Relaxed surfaces of Ca4ZnO5 (I4)

Miller indices refer to the conventional cell with roughly a = 7.5 Å, c = 4.8 Å. A slab's termination, or an adsorbate's site, needn't be the most stable one. Unless it was free, the lattice is the bulk crystal's, which may come from another functional.

A (130) slab (20 Ca, 25 O and 5 Zn atoms), relaxed in r2SCAN:
50
Lattice="4.7758 0 0 2.3879 11.6775 0 0 0 24.541" pbc="T T F"
O 2.373 4.678 7.533
Ca 2.388 7.126 7.517
Ca 2.382 2.299 7.638
Ca 4.764 4.663 7.577
O 4.741 7.218 7.623
O 4.746 11.499 7.632
Ca 2.389 11.576 7.574
O 4.748 2.304 7.743
O 2.183 9.349 7.698
Zn 4.967 9.348 7.888
Ca 2.394 0.015 9.945
O 4.766 0.071 9.945
O 2.228 2.326 9.897
Zn 4.932 2.271 9.874
O 4.764 4.633 9.852
Ca 2.386 4.671 9.894
Ca 4.778 7.025 9.949
O 2.376 7.008 9.968
Ca 2.406 9.319 9.977
O 4.769 9.366 9.968
O 4.76 2.342 12.14
Ca 2.389 2.329 12.223
Ca 4.781 4.695 12.192
O 2.374 4.782 12.236
Ca 4.776 0.006 12.318
Zn 2.56 7.006 12.27
O 4.601 7.006 12.27
O 2.374 9.23 12.305
Ca 4.781 9.317 12.349
O 4.76 11.671 12.401
O 4.616 0.009 14.643
O 2.379 2.264 14.596
Ca 4.782 2.321 14.596
O 4.769 4.647 14.573
Ca 2.406 4.694 14.564
O 2.376 7.005 14.573
Ca 4.778 6.988 14.592
Ca 2.386 9.342 14.647
Zn 2.544 0.065 14.667
O 4.764 9.38 14.689
Zn 4.967 4.665 16.653
O 2.36 0.031 16.798
O 2.183 4.664 16.843
Ca 4.77 0.037 16.903
O 4.746 2.514 16.909
O 4.741 6.795 16.918
Ca 2.389 2.437 16.967
Ca 2.388 6.887 17.024
O 2.373 9.335 17.008
Ca 4.764 9.35 16.964

A (001) slab (20 Ca, 25 O and 5 Zn atoms), relaxed in r2SCAN with the first 10 atoms held:
50
Lattice="7.3855 0 0 0 7.3855 0 0 0 24.9053" pbc="T T F"
O 0 0 12.286
O 4.389 1.557 12.44
O 1.557 2.997 12.44
O 5.828 4.389 12.44
O 2.997 5.828 12.44
Ca 2.19 0.747 12.457
Ca 6.639 2.19 12.457
Ca 0.747 5.196 12.457
Ca 5.196 6.639 12.457
Zn 3.693 3.693 12.62
Ca 2.222 0.785 7.724
Ca 6.601 2.222 7.724
Ca 0.785 5.163 7.724
Ca 5.163 6.601 7.724
O 4.396 1.559 7.758
O 1.559 2.989 7.758
O 5.826 4.396 7.758
O 2.989 5.826 7.758
O 0 0 7.851
Zn 3.693 3.693 7.965
Zn 0 0 10.02
O 3.693 3.693 10.046
O 2.173 0.71 10.08
Ca 4.445 1.498 10.08
O 6.675 2.173 10.08
Ca 1.498 2.94 10.08
Ca 5.887 4.445 10.08
O 0.71 5.212 10.08
Ca 2.94 5.887 10.08
O 5.212 6.675 10.08
Ca 4.453 1.478 14.81
Ca 1.478 2.933 14.81
O 3.693 3.693 14.795
Ca 5.907 4.453 14.81
Ca 2.933 5.907 14.81
O 2.13 0.701 14.879
O 6.684 2.13 14.879
O 0.701 5.255 14.879
O 5.255 6.684 14.879
Zn 0 0 15.046
Zn 3.693 3.693 16.951
O 4.387 1.578 17.148
O 1.578 2.998 17.148
O 5.808 4.387 17.148
O 2.998 5.808 17.148
O 0 0 17.156
Ca 2.228 0.797 17.21
Ca 6.588 2.228 17.21
Ca 0.797 5.158 17.21
Ca 5.158 6.588 17.21
